Relaxed point defects in NaGeTe2 (P-1)

Each is one defect in a periodic cell, named by the atoms that it adds and removes. Nearby atoms may have rearranged, and its site needn't be the most stable one. Unless it was free, the lattice is the bulk crystal's, which may come from another functional.

One Te vacancy (Ge18Na18Te35), relaxed in r2SCAN+rVV10:
71
Lattice="0.5747 6.7356 -11.1426 10.6256 9.0719 0.0517 22.7141 -0.023 -0.1891" pbc="T T T"
Na 15.65 6.745 -11.219
Na 18.828 15.791 -11.15
Na 0.654 6.771 -11.127
Ge 24.197 10.451 -10.702
Ge 9.017 10.419 -10.558
Ge 16.589 10.42 -10.629
Te 27.53 13.01 -10.531
Te 19.929 12.903 -10.384
Te 12.366 12.908 -10.321
Te 25.823 8.436 -10.152
Te 18.207 8.388 -10.115
Te 10.654 8.397 -10.043
Na 20.784 10.075 -9.263
Na 28.322 10.138 -9.259
Na 13.181 10.06 -9.195
Te 22.042 7.269 -8.52
Te 6.9 7.284 -8.387
Te 14.456 7.251 -8.4
Te 23.482 11.62 -8.407
Te 8.31 11.608 -8.271
Te 15.843 11.578 -8.345
Ge 24.44 7.848 -7.972
Ge 16.858 7.834 -7.902
Ge 9.296 7.854 -7.842
Na 18.45 13.418 -7.651
Na 26.122 13.372 -7.704
Na 10.928 13.45 -7.554
Te 10.689 5.935 -6.676
Te 18.278 5.938 -6.732
Ge 9.623 9.983 -6.657
Ge 17.184 9.969 -6.726
Ge 24.683 9.958 -6.741
Te 3.099 5.965 -6.613
Te 12.016 10.723 -6.36
Te 19.57 10.726 -6.417
Te 27.114 10.605 -6.319
Na 20.795 7.89 -5.669
Na 5.639 7.862 -5.613
Na 13.195 7.92 -5.593
Te 14.389 5.11 -4.859
Te 21.992 5.102 -4.898
Te 6.815 5.142 -4.743
Te 23.225 9.851 -4.57
Te 30.866 9.875 -4.639
Ge 16.785 5.845 -4.541
Ge 9.228 5.87 -4.469
Ge 24.335 6.053 -4.546
Te 15.703 9.881 -4.527
Na 23.148 2.455 -3.673
Na 15.38 2.434 -3.624
Na 7.919 2.407 -3.537
Ge 17.112 7.975 -3.358
Ge 24.99 8.163 -3.366
Ge 9.564 7.998 -3.286
Te 25.728 4.323 -3.03
Te 10.538 4.234 -2.867
Te 18.098 4.217 -2.925
Te 19.512 8.546 -2.844
Te 11.962 8.568 -2.767
Na 20.81 5.74 -2.082
Na 13.222 5.737 -2.005
Na 5.737 5.66 -1.879
Te 23.361 7.448 -1.314
Te 15.757 7.422 -1.154
Te 8.212 7.451 -1.082
Te 14.055 2.867 -0.887
Te 21.66 2.911 -0.946
Te 6.467 2.87 -0.777
Ge 24.961 5.438 -0.753
Ge 9.823 5.399 -0.57
Ge 17.391 5.4 -0.638
